Relaxed structures from a DFT study of CH3I adsorbed on Si-terminated CoSi2(111)

They can include metastable forms and reference structures, such as a clean host or a free molecule. Learned potentials proposed many of the starting structures, and made any amorphous part.

A slab (CCo36H3ISi72), relaxed in rev-vdW-DF2 with the first 54 atoms held:
113
Lattice="11.3475 0 0 -5.6737 9.8272 0 0 0 30" pbc="T T F"
Si 0 2.184 6
Si 3.783 2.184 6
Si 7.565 2.184 6
Si -1.891 5.46 6
Si 1.891 5.46 6
Si 5.674 5.46 6
Si -3.782 8.735 6
Si 0 8.735 6
Si 3.783 8.735 6
Co 1.891 1.092 6.772
Co 5.674 1.092 6.772
Co 9.456 1.092 6.772
Co 0 4.368 6.772
Co 3.783 4.368 6.772
Co 7.565 4.368 6.772
Co -1.891 7.643 6.772
Co 1.891 7.643 6.772
Co 5.674 7.643 6.772
Si 0 0 7.544
Si 3.783 0 7.544
Si 7.565 0 7.544
Si -1.891 3.276 7.544
Si 1.891 3.276 7.544
Si 5.674 3.276 7.544
Si -3.783 6.552 7.544
Si 0 6.552 7.544
Si 3.783 6.552 7.544
Si 1.891 1.092 9.088
Si 5.674 1.092 9.088
Si 9.456 1.092 9.088
Si 0 4.368 9.088
Si 3.783 4.368 9.088
Si 7.565 4.368 9.088
Si -1.891 7.643 9.088
Si 1.891 7.643 9.088
Si 5.674 7.643 9.088
Co 0 0 9.861
Co 3.783 0 9.861
Co 7.565 0 9.861
Co -1.891 3.276 9.861
Co 1.891 3.276 9.861
Co 5.674 3.276 9.861
Co -3.783 6.552 9.861
Co 0 6.552 9.861
Co 3.783 6.552 9.861
Si 0 2.184 10.633
Si 3.783 2.184 10.633
Si 7.565 2.184 10.633
Si -1.891 5.46 10.633
Si 1.891 5.46 10.633
Si 5.674 5.46 10.633
Si -3.782 8.735 10.633
Si 0 8.735 10.633
Si 3.783 8.735 10.633
Si -1.857 3.256 12.193
Si 1.926 3.259 12.189
Si 5.709 3.257 12.194
Si -3.748 6.527 12.192
Si 0.034 6.532 12.193
Si 3.819 6.532 12.193
Si -5.638 9.807 12.193
Si -1.858 9.807 12.193
Si 1.926 9.807 12.195
Co 0.031 2.167 12.939
Co 3.815 2.168 12.939
Co 7.596 2.165 12.941
Co -1.86 5.44 12.937
Co 1.924 5.446 12.937
Co 5.706 5.441 12.938
Co -3.751 8.71 12.933
Co 0.03 8.718 12.941
Co 3.816 8.718 12.941
Si 1.918 1.076 13.694
Si 5.7 1.077 13.714
Si 9.482 1.077 13.714
Si 0.029 4.353 13.709
Si 3.806 4.352 13.71
Si 7.591 4.352 13.716
Si -1.865 7.626 13.715
Si 1.917 7.63 13.713
Si 5.701 7.626 13.715
Si -3.755 8.709 15.249
Si 0.024 2.166 15.26
Si 3.813 2.166 15.259
Si 7.592 2.169 15.259
Si -1.863 5.442 15.254
Si 5.7 5.442 15.254
Si 1.918 5.455 15.252
Si 0.026 8.72 15.26
Si 3.812 8.72 15.261
Co 1.917 1.067 15.983
Co 5.699 1.079 16.02
Co 9.481 1.078 16.019
Co 0.032 4.353 16.011
Co 3.801 4.353 16.012
Co 7.59 4.353 16.021
Co -1.865 7.625 16.019
Co 1.917 7.635 16.017
Co 5.7 7.625 16.02
Si -1.868 3.266 16.695
Si 1.912 3.251 16.676
Si 5.69 3.267 16.695
Si -3.762 6.538 16.698
Si 0.021 6.538 16.691
Si 3.801 6.537 16.691
Si -5.65 9.816 16.687
Si -1.876 9.815 16.687
Si 1.911 9.817 16.698
H 0.948 5.414 19.514
H 2.758 5.434 19.454
I 1.892 2.909 19.637
C 1.873 5.041 19.964
H 1.907 5.204 21.044

A slab (CCo36H3ISi72), relaxed in rev-vdW-DF2 with the first 54 atoms held:
113
Lattice="11.3475 0 0 -5.6737 9.8272 0 0 0 30" pbc="T T F"
Si 0 2.184 6
Si 3.783 2.184 6
Si 7.565 2.184 6
Si -1.891 5.46 6
Si 1.891 5.46 6
Si 5.674 5.46 6
Si -3.782 8.735 6
Si 0 8.735 6
Si 3.783 8.735 6
Co 1.891 1.092 6.772
Co 5.674 1.092 6.772
Co 9.456 1.092 6.772
Co 0 4.368 6.772
Co 3.783 4.368 6.772
Co 7.565 4.368 6.772
Co -1.891 7.643 6.772
Co 1.891 7.643 6.772
Co 5.674 7.643 6.772
Si 0 0 7.544
Si 3.783 0 7.544
Si 7.565 0 7.544
Si -1.891 3.276 7.544
Si 1.891 3.276 7.544
Si 5.674 3.276 7.544
Si -3.783 6.552 7.544
Si 0 6.552 7.544
Si 3.783 6.552 7.544
Si 1.891 1.092 9.088
Si 5.674 1.092 9.088
Si 9.456 1.092 9.088
Si 0 4.368 9.088
Si 3.783 4.368 9.088
Si 7.565 4.368 9.088
Si -1.891 7.643 9.088
Si 1.891 7.643 9.088
Si 5.674 7.643 9.088
Co 0 0 9.861
Co 3.783 0 9.861
Co 7.565 0 9.861
Co -1.891 3.276 9.861
Co 1.891 3.276 9.861
Co 5.674 3.276 9.861
Co -3.783 6.552 9.861
Co 0 6.552 9.861
Co 3.783 6.552 9.861
Si 0 2.184 10.633
Si 3.783 2.184 10.633
Si 7.565 2.184 10.633
Si -1.891 5.46 10.633
Si 1.891 5.46 10.633
Si 5.674 5.46 10.633
Si -3.782 8.735 10.633
Si 0 8.735 10.633
Si 3.783 8.735 10.633
Si -1.864 3.278 12.194
Si 1.919 3.26 12.183
Si 5.703 3.26 12.184
Si -3.75 6.54 12.19
Si 0.027 6.537 12.19
Si 3.812 6.537 12.184
Si -5.631 9.801 12.195
Si -1.864 9.808 12.191
Si 1.904 9.802 12.195
Co 0.026 2.168 12.925
Co 3.81 2.171 12.926
Co 7.591 2.168 12.929
Co 1.92 5.445 12.925
Co 5.701 5.445 12.929
Co 3.808 8.72 12.93
Co -1.865 5.47 12.969
Co -3.737 8.71 12.97
Co 0.005 8.71 12.966
Si 1.915 1.083 13.706
Si 5.693 1.081 13.709
Si 9.479 1.08 13.7
Si 0.025 4.356 13.704
Si 3.804 4.356 13.696
Si 7.584 4.356 13.705
Si 1.912 7.628 13.71
Si 5.694 7.628 13.707
Si -1.869 7.633 13.802
Si 0.02 2.174 15.233
Si 3.801 2.203 15.222
Si 7.582 2.173 15.236
Si 1.935 5.436 15.222
Si 5.67 5.436 15.227
Si 3.8 8.723 15.238
Si -1.873 5.464 15.285
Si -3.751 8.718 15.286
Si 0.011 8.721 15.279
Co 1.9 1.088 16.011
Co 5.696 1.084 16.018
Co 9.473 1.083 16.006
Co 0.017 4.347 16.007
Co 7.584 4.349 16.009
Co 3.801 4.36 16.013
Co 1.912 7.638 16.019
Co 5.684 7.64 16.011
Co -1.859 7.643 16.222
Si 3.79 0.11 16.639
Si 0.11 6.479 16.638
Si 7.478 6.484 16.648
Si -0.002 0.005 16.678
Si 7.596 0.004 16.672
Si -1.876 3.252 16.674
Si 1.907 3.272 16.696
Si 5.683 3.27 16.696
Si 3.794 6.54 16.698
I -2.005 7.567 18.882
H 0.631 8.078 19.312
H -0.309 9.631 19.393
C -0.248 8.588 19.718
H -0.343 8.473 20.802

A slab (CCo36H3ISi72), relaxed in rev-vdW-DF2 with the first 54 atoms held:
113
Lattice="11.3475 0 0 -5.6737 9.8272 0 0 0 30" pbc="T T F"
Si 0 2.184 6
Si 3.783 2.184 6
Si 7.565 2.184 6
Si -1.891 5.46 6
Si 1.891 5.46 6
Si 5.674 5.46 6
Si -3.782 8.735 6
Si 0 8.735 6
Si 3.783 8.735 6
Co 1.891 1.092 6.772
Co 5.674 1.092 6.772
Co 9.456 1.092 6.772
Co 0 4.368 6.772
Co 3.783 4.368 6.772
Co 7.565 4.368 6.772
Co -1.891 7.643 6.772
Co 1.891 7.643 6.772
Co 5.674 7.643 6.772
Si 0 0 7.544
Si 3.783 0 7.544
Si 7.565 0 7.544
Si -1.891 3.276 7.544
Si 1.891 3.276 7.544
Si 5.674 3.276 7.544
Si -3.783 6.552 7.544
Si 0 6.552 7.544
Si 3.783 6.552 7.544
Si 1.891 1.092 9.088
Si 5.674 1.092 9.088
Si 9.456 1.092 9.088
Si 0 4.368 9.088
Si 3.783 4.368 9.088
Si 7.565 4.368 9.088
Si -1.891 7.643 9.088
Si 1.891 7.643 9.088
Si 5.674 7.643 9.088
Co 0 0 9.861
Co 3.783 0 9.861
Co 7.565 0 9.861
Co -1.891 3.276 9.861
Co 1.891 3.276 9.861
Co 5.674 3.276 9.861
Co -3.783 6.552 9.861
Co 0 6.552 9.861
Co 3.783 6.552 9.861
Si 0 2.184 10.633
Si 3.783 2.184 10.633
Si 7.565 2.184 10.633
Si -1.891 5.46 10.633
Si 1.891 5.46 10.633
Si 5.674 5.46 10.633
Si -3.782 8.735 10.633
Si 0 8.735 10.633
Si 3.783 8.735 10.633
Si -1.854 3.255 12.194
Si 1.928 3.252 12.193
Si 5.709 3.255 12.194
Si -3.746 6.531 12.194
Si 0.036 6.53 12.193
Si 3.819 6.53 12.193
Si -5.636 9.808 12.194
Si -1.857 9.807 12.193
Si 1.927 9.807 12.193
Co 0.034 2.165 12.939
Co 3.815 2.165 12.939
Co 7.598 2.166 12.936
Co -1.858 5.44 12.938
Co 1.924 5.436 12.935
Co 5.707 5.441 12.937
Co -3.749 8.717 12.939
Co 0.031 8.718 12.936
Co 3.818 8.718 12.936
Si 1.919 1.076 13.718
Si 5.702 1.076 13.713
Si 9.483 1.076 13.713
Si 0.028 4.351 13.716
Si 3.811 4.351 13.715
Si 7.593 4.352 13.713
Si -1.863 7.627 13.714
Si 1.919 7.627 13.699
Si 5.702 7.627 13.714
Si 0.03 2.166 15.258
Si 3.812 2.166 15.258
Si 7.594 2.172 15.253
Si -1.863 5.442 15.256
Si 1.921 5.438 15.254
Si 5.704 5.442 15.255
Si -3.753 8.719 15.258
Si 0.028 8.719 15.256
Si 3.813 8.719 15.257
Co 1.919 1.075 16.023
Co 5.704 1.077 16.016
Co 9.482 1.077 16.016
Co 0.027 4.351 16.02
Co 3.811 4.351 16.019
Co 7.593 4.353 16.017
Co -1.864 7.628 16.017
Co 1.919 7.625 15.99
Co 5.702 7.628 16.017
Si -1.871 3.263 16.699
Si 1.914 3.264 16.701
Si 5.698 3.263 16.699
Si -3.76 6.539 16.698
Si 0.023 6.54 16.69
Si 3.804 6.539 16.69
Si -5.655 9.813 16.701
Si -1.865 9.813 16.703
Si 1.914 9.814 16.689
I 1.941 8.005 19.526
C 1.964 8.387 21.682
H 2.202 9.445 21.818
H 2.732 7.743 22.115
H 0.97 8.145 22.064

A slab (CCo36H3ISi72), relaxed in rev-vdW-DF2 with the first 54 atoms held:
113
Lattice="11.3475 0 0 -5.6737 9.8272 0 0 0 30" pbc="T T F"
Si 0 2.184 6
Si 3.783 2.184 6
Si 7.565 2.184 6
Si -1.891 5.46 6
Si 1.891 5.46 6
Si 5.674 5.46 6
Si -3.782 8.735 6
Si 0 8.735 6
Si 3.783 8.735 6
Co 1.891 1.092 6.772
Co 5.674 1.092 6.772
Co 9.456 1.092 6.772
Co 0 4.368 6.772
Co 3.783 4.368 6.772
Co 7.565 4.368 6.772
Co -1.891 7.643 6.772
Co 1.891 7.643 6.772
Co 5.674 7.643 6.772
Si 0 0 7.544
Si 3.783 0 7.544
Si 7.565 0 7.544
Si -1.891 3.276 7.544
Si 1.891 3.276 7.544
Si 5.674 3.276 7.544
Si -3.783 6.552 7.544
Si 0 6.552 7.544
Si 3.783 6.552 7.544
Si 1.891 1.092 9.088
Si 5.674 1.092 9.088
Si 9.456 1.092 9.088
Si 0 4.368 9.088
Si 3.783 4.368 9.088
Si 7.565 4.368 9.088
Si -1.891 7.643 9.088
Si 1.891 7.643 9.088
Si 5.674 7.643 9.088
Co 0 0 9.861
Co 3.783 0 9.861
Co 7.565 0 9.861
Co -1.891 3.276 9.861
Co 1.891 3.276 9.861
Co 5.674 3.276 9.861
Co -3.783 6.552 9.861
Co 0 6.552 9.861
Co 3.783 6.552 9.861
Si 0 2.184 10.633
Si 3.783 2.184 10.633
Si 7.565 2.184 10.633
Si -1.891 5.46 10.633
Si 1.891 5.46 10.633
Si 5.674 5.46 10.633
Si -3.782 8.735 10.633
Si 0 8.735 10.633
Si 3.783 8.735 10.633
Si -1.856 3.255 12.193
Si 1.928 3.256 12.194
Si 5.706 3.258 12.192
Si -3.748 6.529 12.193
Si 0.035 6.531 12.195
Si 3.818 6.53 12.194
Si -5.637 9.806 12.189
Si -1.855 9.808 12.193
Si 1.927 9.807 12.193
Co 0.034 2.166 12.938
Co 3.815 2.167 12.938
Co 7.592 2.168 12.932
Co -1.859 5.439 12.94
Co 1.923 5.441 12.941
Co 5.705 5.441 12.938
Co -3.747 8.714 12.936
Co 0.034 8.718 12.94
Co 3.816 8.714 12.938
Si 1.917 1.074 13.709
Si 5.699 1.078 13.714
Si 9.482 1.077 13.694
Si 0.027 4.352 13.714
Si 3.809 4.352 13.717
Si 7.59 4.352 13.714
Si -1.862 7.627 13.713
Si 1.918 7.628 13.714
Si 5.702 7.63 13.71
Si 7.584 2.173 15.248
Si 0.027 2.171 15.259
Si 3.808 2.168 15.254
Si -1.863 5.442 15.259
Si 1.921 5.443 15.261
Si 5.7 5.445 15.254
Si -3.746 8.714 15.252
Si 0.029 8.72 15.259
Si 3.807 8.718 15.259
Co 1.914 1.072 16.01
Co 5.697 1.078 16.018
Co 9.473 1.082 15.983
Co 0.027 4.353 16.02
Co 3.809 4.353 16.022
Co 7.589 4.354 16.018
Co -1.861 7.625 16.017
Co 1.918 7.627 16.02
Co 5.703 7.635 16.012
Si -1.873 3.26 16.688
Si 1.911 3.259 16.695
Si 5.694 3.264 16.698
Si -3.764 6.54 16.69
Si 0.022 6.539 16.7
Si 3.807 6.542 16.695
Si -5.664 9.822 16.679
Si -1.872 9.817 16.69
Si 1.914 9.819 16.689
H -4.168 8.006 19.442
H -3.299 9.591 19.532
I 11.077 0.172 19.647
C -4.08 8.962 19.968
H -3.96 8.834 21.046

A slab (CCo36H3ISi72), relaxed in rev-vdW-DF2 with the first 54 atoms held:
113
Lattice="11.3475 0 0 -5.6737 9.8272 0 0 0 30" pbc="T T F"
Si 0 2.184 6
Si 3.783 2.184 6
Si 7.565 2.184 6
Si -1.891 5.46 6
Si 1.891 5.46 6
Si 5.674 5.46 6
Si -3.782 8.735 6
Si 0 8.735 6
Si 3.783 8.735 6
Co 1.891 1.092 6.772
Co 5.674 1.092 6.772
Co 9.456 1.092 6.772
Co 0 4.368 6.772
Co 3.783 4.368 6.772
Co 7.565 4.368 6.772
Co -1.891 7.643 6.772
Co 1.891 7.643 6.772
Co 5.674 7.643 6.772
Si 0 0 7.544
Si 3.783 0 7.544
Si 7.565 0 7.544
Si -1.891 3.276 7.544
Si 1.891 3.276 7.544
Si 5.674 3.276 7.544
Si -3.783 6.552 7.544
Si 0 6.552 7.544
Si 3.783 6.552 7.544
Si 1.891 1.092 9.088
Si 5.674 1.092 9.088
Si 9.456 1.092 9.088
Si 0 4.368 9.088
Si 3.783 4.368 9.088
Si 7.565 4.368 9.088
Si -1.891 7.643 9.088
Si 1.891 7.643 9.088
Si 5.674 7.643 9.088
Co 0 0 9.861
Co 3.783 0 9.861
Co 7.565 0 9.861
Co -1.891 3.276 9.861
Co 1.891 3.276 9.861
Co 5.674 3.276 9.861
Co -3.783 6.552 9.861
Co 0 6.552 9.861
Co 3.783 6.552 9.861
Si 0 2.184 10.633
Si 3.783 2.184 10.633
Si 7.565 2.184 10.633
Si -1.891 5.46 10.633
Si 1.891 5.46 10.633
Si 5.674 5.46 10.633
Si -3.782 8.735 10.633
Si 0 8.735 10.633
Si 3.783 8.735 10.633
Si -1.857 3.256 12.193
Si 1.926 3.259 12.189
Si 5.709 3.256 12.193
Si -3.747 6.527 12.192
Si 0.034 6.532 12.193
Si 3.819 6.531 12.193
Si -5.638 9.807 12.193
Si -1.857 9.807 12.193
Si 1.926 9.806 12.195
Co 0.031 2.167 12.938
Co 3.815 2.168 12.938
Co 7.596 2.165 12.94
Co -1.86 5.44 12.937
Co 1.923 5.445 12.936
Co 5.707 5.441 12.938
Co -3.751 8.71 12.933
Co 0.03 8.718 12.941
Co 3.816 8.717 12.941
Si 1.918 1.075 13.694
Si 5.7 1.077 13.714
Si 9.482 1.077 13.713
Si 0.03 4.352 13.71
Si 3.806 4.352 13.71
Si 7.592 4.352 13.716
Si -1.865 7.626 13.714
Si 1.917 7.63 13.713
Si 5.701 7.626 13.715
Si -3.755 8.708 15.248
Si 0.024 2.166 15.259
Si 3.813 2.166 15.259
Si 7.593 2.169 15.259
Si -1.863 5.441 15.254
Si 5.701 5.442 15.254
Si 1.918 5.454 15.252
Si 0.026 8.72 15.259
Si 3.812 8.72 15.261
Co 1.917 1.066 15.983
Co 5.699 1.078 16.019
Co 9.481 1.078 16.018
Co 0.032 4.352 16.012
Co 3.801 4.353 16.011
Co 7.591 4.352 16.021
Co -1.865 7.625 16.018
Co 1.917 7.634 16.017
Co 5.7 7.625 16.02
Si 1.913 3.25 16.678
Si -1.867 3.266 16.697
Si 5.691 3.267 16.694
Si -3.761 6.538 16.698
Si 0.021 6.538 16.692
Si 3.802 6.537 16.691
Si -5.649 9.816 16.688
Si -1.876 9.815 16.687
Si 1.912 9.817 16.698
H 0.985 5.417 19.512
H 2.795 5.429 19.467
I 1.912 2.906 19.641
C 1.904 5.038 19.97
H 1.93 5.202 21.05
